Relaxed structures: amorphous Zn41In36Ga16Si7 oxide

A learned potential made each cell by melting and quenching, and DFT then relaxed it at 0 K.

A cell of the glass, with its volume free (Ga7In15O56Si3Zn17), relaxed in r2SCAN+rVV10:
98
Lattice="10.7775 0 0 0 10.7775 0 0 0 10.7775" pbc="T T T"
O 5.736 4.957 0.051
In 10.57 5.575 0.12
O 3.444 7.166 0.073
O 5.487 0.9 0.165
Ga 7.046 6.215 0.345
O 0.61 9.97 0.598
In 1.059 2.846 0.727
O 2.008 4.752 0.717
O 8.142 10.142 0.729
In 6.129 2.99 0.791
In 1.697 8.176 0.845
Zn 3.932 5.327 0.856
O 9.925 1.717 1.101
Ga 9.788 10.632 1.3
O 4.174 3.276 1.475
In 4.379 10.407 1.522
Zn 7.177 8.68 1.553
O 0.357 6.869 1.669
O 7.697 6.836 1.936
O 2.133 1.502 1.981
O 10.6 4.171 2.035
O 7.281 3.644 2.354
O 2.802 9.286 2.394
Si 3.405 2.38 2.567
O 5.684 9.256 2.651
In 1.466 5.418 2.757
O 3.827 5.904 2.784
In 9.155 2.846 2.857
O 4.465 1.212 2.991
O 10.151 10.289 3.084
Zn 7.416 5.525 3.211
In 1.423 10.62 3.318
O 2.711 3.464 3.632
Zn 3.722 7.796 3.553
O 1.875 7.143 3.886
O 7.998 1.337 4.004
Zn 6.124 1.61 4.011
Ga 4.416 4.871 4.209
O 10.467 2.274 4.412
Zn 8.913 10.281 4.544
O 8.613 4.593 4.572
O 6.063 5.755 4.595
Zn 5.833 9.557 4.575
O 10.111 7.364 4.76
O 2.108 1.093 4.9
Ga 1.313 2.88 4.902
O 5.13 3.185 4.857
O 0.795 4.805 5.038
Si 0.889 7.785 4.97
O 1.16 9.369 5.034
O 4.419 8.419 5.282
Ga 9.881 5.636 5.366
O 5.345 0.515 5.536
O 7.487 9.547 5.573
Zn 9.108 1.925 5.701
In 6.84 4.172 5.731
O 3.719 5.479 5.804
In 3.801 1.83 6.141
O 9.892 0.262 6.443
Ga 2.049 5.286 6.442
O 1.339 7.14 6.43
Zn 1.193 10.766 6.387
Zn 4.933 6.837 6.485
O 2.118 3.102 6.604
O 7.718 2.59 6.782
Zn 3.81 9.345 6.883
Zn 6.563 0.986 6.95
O 9.608 5.912 7.192
Ga 7.161 9.201 7.386
O 2.901 0.204 7.473
O 6.478 7.514 7.507
O 6.396 4.874 7.643
O 5.086 2.139 7.91
In 10.75 7.581 7.941
O 3.66 7.644 7.976
O 8.999 8.808 8.013
O 0.489 9.677 8.014
Si 9.594 10.427 7.982
O 7.878 0.107 8.184
O 1.873 5.111 8.239
In 7.848 6.198 8.229
O 5.455 9.928 8.223
Zn 6.617 3.239 8.525
Zn 1.557 3.283 8.577
O 10.098 0.702 9.176
In 4.194 0.806 9.199
Zn 2.576 6.512 9.218
In 4.787 8.326 9.559
In 1.354 10.735 9.596
O 2.224 1.866 9.769
O 10.739 3.662 9.826
O 0.739 7.21 9.789
Zn 9.363 2.347 9.974
O 7.463 2.408 10.011
Zn 7.266 0.335 10.102
O 8.568 5.782 10.109
O 3.37 9.947 10.344
O 6.51 7.912 10.528

A cell of the glass, with its volume free (Ga7In15O57Si3Zn18), relaxed in r2SCAN+rVV10:
100
Lattice="10.8197 0 0 0 10.8197 0 0 0 10.8197" pbc="T T T"
O 3.151 2.798 0.15
Ga 3.661 8.962 0.222
Zn 0.951 6.775 0.293
O 1.905 8.453 0.287
In 3.667 4.747 0.361
O 7.474 0.127 0.734
O 8.429 4.324 0.694
O 9.844 9.519 0.751
O 4.301 10.736 0.783
In 6.565 6.964 1.015
In 1.349 2.365 1.263
O 4.933 8.227 1.294
O 0.065 5.441 1.375
O 8.625 6.736 1.515
Zn 9.19 0.43 1.651
O 10.008 2.135 1.66
Zn 6.234 2.462 1.744
Si 9.288 5.28 1.728
Zn 6.15 9.86 1.654
O 3.195 5.723 2.144
Ga 3.599 0.008 2.541
O 7.223 8.583 2.575
In 9.342 8.418 2.665
O 2.266 1.149 2.813
O 5.884 5.907 2.803
O 2.978 9.156 2.797
O 1.507 3.595 2.933
Zn 4.004 7.428 2.94
O 4.632 2.679 3.04
In 1.278 5.649 3.208
O 0.343 7.606 3.199
O 7.255 2.076 3.299
Zn 9.109 2.823 3.336
O 9.177 4.771 3.282
Zn 4.535 4.722 3.383
O 9.642 10.437 3.365
Ga 2.742 2.625 3.916
O 5.018 0.041 3.952
In 6.832 7.04 4.204
Ga 5.742 1.869 4.349
In 1.694 8.752 4.32
O 2.641 6.908 4.48
O 5.153 8.217 4.593
O 10.206 1.876 4.683
O 8.728 7.766 4.69
Si 10.122 0.245 4.769
O 3.515 4.132 4.89
O 0.539 5.091 5.166
Si 4.863 9.688 5.207
O 0.661 10.272 5.267
In 9.441 5.839 5.527
O 2.201 1.875 5.564
O 7.364 5.492 5.592
O 3.331 9.741 5.784
O 5.234 2.202 6.047
O 9.049 10.714 5.952
In 0.486 3.097 6.075
In 2.708 5.629 6.112
O 6.027 10.053 6.323
In 8.233 8.905 6.453
Zn 3.54 2.761 6.807
In 1.942 0.132 6.906
O 7.914 2.06 6.905
Zn 6.204 5.806 7.1
O 9.58 7.389 7.13
Zn 6.212 1.072 7.204
O 9.94 4.344 7.279
O 2.006 3.936 7.406
O 4.365 5.824 7.402
O 6.885 7.677 7.45
O 0.169 1.446 7.535
O 1.683 6.788 7.556
Ga 9.213 0.859 7.689
Ga 8.407 3.524 7.901
Ga 0.291 7.865 8.019
O 3.086 1.349 8.268
O 0.833 9.587 8.273
O 8.474 10.122 8.454
O 7.494 4.982 8.576
In 5.946 9.112 8.603
In 0.78 5.065 8.742
Zn 3.459 6.867 8.736
Zn 8.397 6.831 8.828
O 5.741 0.379 8.97
Zn 1.454 2.116 9.078
O 8.708 2.167 9.282
O 4.067 8.622 9.262
O 10.456 6.861 9.523
Zn 7.134 1.255 10.009
Zn 4.185 1.374 10.048
O 2.36 5.842 10.013
O 0.512 3.504 10.067
O 7.251 8.001 10.06
Zn 6.8 4.345 10.292
Zn 8.382 9.515 10.335
In 0.653 9.86 10.35
O 1.218 0.902 10.612
O 5.963 2.65 10.746
O 5.449 5.628 10.66
Zn 9.634 2.975 10.758

A cell of the glass, with its volume free (Ga6In16O56Si3Zn17), relaxed in r2SCAN+rVV10:
98
Lattice="10.601 0 0 0 10.601 0 0 0 10.601" pbc="T T T"
Zn 1.373 7.958 0.065
In 1.331 4.235 0.219
O 10.062 8.513 0.259
O 8.554 5.778 0.418
O 2.954 9.022 0.783
In 4.278 2.752 0.943
O 7.987 2.908 0.879
In 6.475 5.856 0.903
O 1.03 6.22 0.859
In 6.665 10.059 0.863
O 10.271 0.506 1.158
Ga 9.613 2.245 1.427
O 5.734 1.247 1.567
O 2.664 3.935 1.773
Zn 9.865 5.697 1.752
O 5.54 4.198 1.88
Zn 1.439 0.478 2.023
Si 3.89 8.484 2.043
O 3.159 1.28 2.066
O 10.504 3.864 2.102
O 3.855 6.846 2.054
O 5.458 8.932 2.063
Ga 9.87 9.023 2.055
Zn 2.27 5.775 2.358
O 8.147 9.563 2.446
In 6.866 2.618 2.695
O 9.634 7.271 2.925
O 6.708 6.319 3.041
Zn 4.596 0.411 3.149
O 0.71 9.484 3.113
O 8.863 2.032 3.225
Zn 6.961 8.21 3.279
Zn 4.866 5.489 3.371
O 3.45 9.243 3.42
Zn 2.651 2.599 3.501
Zn 8.385 0.28 3.925
O 1.026 1.626 3.869
O 6.486 0.677 3.982
O 1.303 6.493 4.026
In 10.301 3.239 4.226
O 3.765 4.015 4.225
Zn 2.022 8.336 4.249
Si 10.252 6.691 4.329
O 6.524 3.541 4.587
O 9.423 5.288 4.551
Zn 7.424 5.366 4.591
Zn 0.605 0.021 4.82
O 3.983 1.313 4.925
O 4.179 6.687 4.915
O 7.053 8.58 5.166
Ga 4.838 2.989 5.429
O 1.171 4.074 5.482
O 9.448 0.076 5.589
In 2.757 5.371 5.607
O 10.116 7.644 5.618
In 5.995 0.163 5.872
O 1.661 9.299 5.944
O 9.305 2.956 6.145
In 5.591 7.445 6.227
Zn 3.205 10.504 6.155
O 6.768 5.488 6.439
Zn 7.355 3.509 6.55
In 8.598 8.875 6.574
O 4.743 9.346 6.641
O 5.796 2.102 6.837
O 4.131 4.205 6.875
Ga 9.025 1.333 7.096
In 0.04 4.543 7.118
O 1.581 6.327 7.18
O 7.576 0.11 7.291
Ga 0.972 8.136 7.291
O 3.014 0.842 7.775
O 7.287 7.872 7.937
Zn 5.561 5.12 8.008
O 1.169 2.969 8.081
In 3.327 2.856 8.247
O 9.967 8.533 8.164
O 7.979 2.595 8.278
O 4.724 6.963 8.26
O 10.287 0.796 8.434
O 9.52 5.367 8.572
Zn 2.906 6.42 8.707
In 6.431 1.225 8.853
O 2.113 8.384 8.876
Ga 5.849 8.247 9.054
Si 0.661 1.872 9.167
In 8.768 7.22 9.437
O 2.87 4.64 9.484
In 3.162 10.247 9.462
O 4.725 2.183 9.627
O 5.247 9.931 9.571
O 6.39 4.852 9.651
In 8.335 4.008 9.753
Zn 9.657 10.231 9.938
O 7.847 0.202 10.038
O 1.826 1.23 10.092
O 10.41 2.877 10.207
O 6.818 7.799 10.596

A cell of the glass, with its volume free (Ga7In15O57Si3Zn18), relaxed in r2SCAN+rVV10:
100
Lattice="10.7137 0 0 0 10.7137 0 0 0 10.7137" pbc="T T T"
O 6.231 5.537 0.013
O 5.916 0.614 0.502
Ga 4.607 1.847 0.608
O 3.696 8.45 0.639
O 8.545 3.715 0.839
O 0.807 10.05 0.783
In 0.018 3.271 0.918
O 6.384 8.286 0.968
O 3.319 0.526 1.067
O 8.925 7.506 1.085
Zn 2.713 6.766 1.237
O 2.061 3.405 1.262
Zn 10.612 8.492 1.55
Zn 5.682 4.919 1.726
In 5.062 9.801 1.709
O 5.114 2.871 2.125
O 1.05 7.006 2.053
Zn 1.584 0.593 2.272
O 10.514 1.564 2.293
O 3.935 5.597 2.361
Zn 7.796 8.567 2.508
In 8.302 3.799 2.933
In 3.235 3.572 2.972
O 9.545 9.486 2.952
O 6.737 10.377 3.001
O 6.994 5.308 3.076
O 10.309 4.231 3.187
Ga 9.249 0.609 3.269
Zn 6.126 1.563 3.292
Ga 0.477 5.863 3.327
O 1.838 9.65 3.501
O 8.005 1.945 3.632
O 2.192 1.894 3.73
O 4.454 9.34 3.723
Zn 3.474 6.155 4.13
O 1.876 4.929 4.216
O 7.175 8.182 4.292
Zn 0.203 9.216 4.458
Si 3.035 9.26 4.523
Zn 6.624 6.359 4.602
O 10.47 7.02 4.579
In 0.782 3.072 4.804
Ga 6.14 9.802 4.778
O 4.262 3.369 4.854
O 5.347 0.918 4.992
O 9.962 0.245 5.066
O 2.944 7.707 5.068
Zn 3.418 1.388 5.233
Zn 8.819 7.7 5.255
O 4.954 5.783 5.478
O 6.787 3.733 5.824
Si 5.193 4.189 5.871
O 3.007 10.217 5.865
O 7.558 0.136 6.033
Zn 0.981 6.852 6.13
O 7.729 6.4 6.244
O 10.07 3.333 6.343
O 0.737 8.817 6.325
O 1.982 2.249 6.438
O 5.536 8.781 6.388
Si 9.109 10.517 6.413
In 6.496 1.781 6.667
O 8.877 8.921 6.795
In 8.761 4.815 6.981
In 4.027 7.171 6.963
O 2.34 6.096 7.228
O 4.794 3.843 7.42
Ga 1.806 9.773 7.448
O 10.37 6.13 7.566
Zn 7.028 7.737 7.624
O 9.896 0.482 7.67
O 4.824 0.935 7.739
Ga 4.929 9.848 7.792
In 0.388 2.268 7.895
In 3.368 2.375 8.14
Zn 10.007 7.98 8.131
O 5.483 6.554 8.305
O 3.367 8.936 8.316
O 7.354 1.765 8.549
O 1.954 0.575 8.67
O 7.91 4.485 8.833
O 1.798 3.563 8.91
In 1.238 5.628 8.924
Zn 5.886 4.592 8.961
O 0.701 8.983 9.017
O 6.15 9.197 9.065
O 8.329 7.412 9.155
Zn 6.883 0.29 9.612
Zn 8.334 2.784 9.779
In 10.348 10.694 9.825
O 10.222 2.093 9.869
O 4.452 3.038 9.938
O 3.047 6.061 10.161
In 5.059 7.282 10.208
In 2.493 9.8 10.278
Zn 2.977 4.169 10.51
O 10.628 5.143 10.479
In 8.577 5.701 10.539
Ga 7.859 8.537 10.544
O 8.493 10.228 10.487

A cell of the glass, with its volume free (Ga7In15O56Si3Zn17), relaxed in r2SCAN+rVV10:
98
Lattice="10.7564 0 0 0 10.7564 0 0 0 10.7564" pbc="T T T"
In 8.467 3.699 0.074
O 10.474 10.343 0.145
Zn 5.297 2.944 0.249
O 3.606 6.001 0.288
Zn 4.488 10.733 0.308
In 1.598 6.437 0.375
Zn 10.194 1.389 0.608
O 6.183 6.838 0.63
O 4.438 8.876 0.577
O 7.663 10.034 0.642
O 1.479 8.445 0.801
O 2.73 0.292 0.883
Zn 2.448 2.205 0.888
Si 7.084 0.721 1.058
O 8.29 1.804 1.196
O 6.587 4.037 1.209
Zn 7.419 8.225 1.353
O 3.976 3.232 1.707
In 4.918 5.391 1.804
O 0.709 2.154 1.904
O 9.236 4.532 1.862
Zn 10.622 9.259 1.85
O 0.783 5.821 2.22
In 3.053 8.749 2.178
O 5.98 0.827 2.268
Zn 0.528 3.96 2.429
O 9.237 7.856 2.387
Ga 9.734 6.147 2.704
O 9.654 10.523 3.031
In 7.567 3.899 3.15
O 3.633 6.791 3.069
O 6.716 8.689 3.105
Zn 4.648 2.235 3.222
O 1.345 9.018 3.529
O 6.025 5.571 3.595
Zn 5.87 10.38 3.734
In 10.535 1.434 3.792
O 4.147 9.474 3.828
O 8.867 2.604 4.224
In 8.524 9.168 4.176
O 8.81 5.508 4.289
In 5.38 7.578 4.288
O 6.117 2.853 4.353
O 0.659 3.482 4.354
Ga 2.8 6.033 4.608
O 3.563 1.415 4.667
Zn 2.578 10.424 4.667
O 3.309 4.293 4.858
O 1.119 6.669 4.938
Si 0.906 8.282 4.955
Zn 5.224 4.446 5.103
O 7.198 10.614 5.18
O 1.003 0.824 5.434
O 10.171 8.739 5.408
Zn 7.572 1.789 5.478
O 7.167 7.87 5.606
In 9.972 4.173 5.691
In 2.067 2.765 5.771
Ga 7.862 6.205 5.829
O 4.087 6.829 5.816
O 1.921 9.011 6.042
In 4.639 1.016 6.41
O 6.449 5.145 6.444
O 8.63 3.058 6.813
O 9.369 5.896 6.833
Zn 6.684 9.384 6.785
O 4.749 9.789 6.757
O 6.318 1.837 7.11
In 0.442 10.234 7.141
O 0.495 3.269 7.27
O 3.406 2.373 7.406
Ga 4.154 6.452 7.624
Zn 3.191 9.208 7.708
In 6.928 3.767 7.921
O 3.25 4.886 7.882
O 9.639 0.489 8.027
Ga 9.615 2.291 8.237
O 10.519 8.664 8.399
O 2.059 10.541 8.489
Si 3.623 3.488 8.602
In 9.906 6.741 8.606
O 7.162 9.766 8.557
Zn 6.856 0.847 8.728
O 5.64 6.853 8.74
O 3.221 7.625 8.774
Zn 0.968 3.894 9.072
O 7.894 2.387 9.243
O 5.15 3.535 9.165
O 8.026 5.072 9.276
In 9.009 9.673 9.523
O 0.467 5.628 9.682
O 2.612 3.153 9.846
Ga 7.111 6.548 9.813
O 10.31 2.83 9.968
O 8.584 7.614 10.072
Ga 4.5 7.438 10.205
Zn 1.57 10.055 10.255
O 5.955 1.1 10.574

A cell of the glass, with its volume free (Ga7In15O56Si3Zn17), relaxed in r2SCAN+rVV10:
98
Lattice="10.6532 0 0 0 10.6532 0 0 0 10.6532" pbc="T T T"
Zn 2.427 1.391 0.118
O 10.465 8.347 0.14
O 1.222 2.945 0.233
Zn 2.349 4.506 0.195
O 8.941 5.505 0.189
Ga 8.496 2.207 0.313
Zn 8.844 7.393 0.34
O 9.016 0.374 0.428
O 4.206 4.069 0.551
O 5.685 6.019 0.554
O 1.406 10.599 0.933
O 1.891 6.363 1.178
O 4.297 8.848 1.301
O 4.017 1.441 1.381
Si 5.057 4.937 1.745
In 6.281 7.859 1.689
O 6.767 10.197 1.789
O 9.008 2.853 1.922
Zn 0.304 3.135 2.029
In 8.405 4.97 2.135
Zn 3.369 7.39 2.148
O 6.399 4.039 2.161
O 8.14 7.163 2.425
Zn 8.358 0.334 2.489
In 4.888 10.551 2.578
Ga 1.202 0.272 2.748
O 4.973 6.347 2.781
Ga 0.865 6.461 2.76
Ga 3.47 2.484 2.862
O 10.557 4.927 2.876
O 1.668 2.092 3.003
O 3.901 4.241 2.996
O 10.114 0.197 3.168
O 0.107 7.963 3.525
O 2.425 6.803 3.788
O 5.549 9.02 3.82
O 2.459 10.036 3.822
O 4.673 1.505 3.976
In 6.632 3.031 4.012
O 7.673 1.3 4.208
O 8.183 4.516 4.266
In 8.791 7.973 4.29
In 4.018 5.629 4.681
Zn 9.547 0.897 4.868
Zn 9.976 4.737 4.875
In 1.616 8.448 4.972
O 6.893 7.233 5.118
Zn 3.345 0.514 5.198
Si 5.673 8.307 5.259
O 5.687 4.311 5.361
O 8.702 9.743 5.373
O 4.308 7.522 5.644
O 0.887 4.084 5.651
Zn 7.058 0.27 5.826
O 9.476 6.525 5.768
O 2.832 2.257 5.856
O 0.308 1.393 5.995
In 7.399 5.472 6.155
Si 1.283 2.619 6.272
O 6.037 9.334 6.477
O 3.523 5.041 6.641
O 1.621 7.119 6.648
O 0.374 9.247 6.619
O 5.792 1.614 6.786
In 4.488 3.235 6.795
O 3.234 10.009 6.763
O 8.388 4.036 7.243
Ga 10.314 7.459 7.166
Ga 9.465 10.111 7.239
O 8.285 0.805 7.345
Zn 3.35 7.886 7.374
In 1.637 5.155 7.479
Zn 4.802 0.205 7.681
O 1.419 3.026 7.875
Zn 1.67 10.228 7.882
O 8.923 8.495 8.017
In 7.364 2.465 8.172
O 6.925 6.141 8.153
In 6.815 8.229 8.384
O 10.605 6.119 8.504
O 5.355 3.591 8.685
O 4.692 7.646 8.759
O 0.162 0.293 8.867
Zn 8.848 5.014 8.961
O 2.235 8.771 9.133
O 5.884 10.049 9.081
Zn 0.234 2.295 9.169
In 5.037 5.612 9.241
O 2.682 5.628 9.296
O 3.644 0.844 9.375
O 9.151 2.985 9.464
In 1.252 7.135 9.946
In 4.054 9.389 9.949
O 6.824 1.818 10.244
Zn 4.939 2.357 10.32
O 7.277 8.344 10.502
Zn 7.159 10.386 10.506
Ga 10.574 10.147 10.56
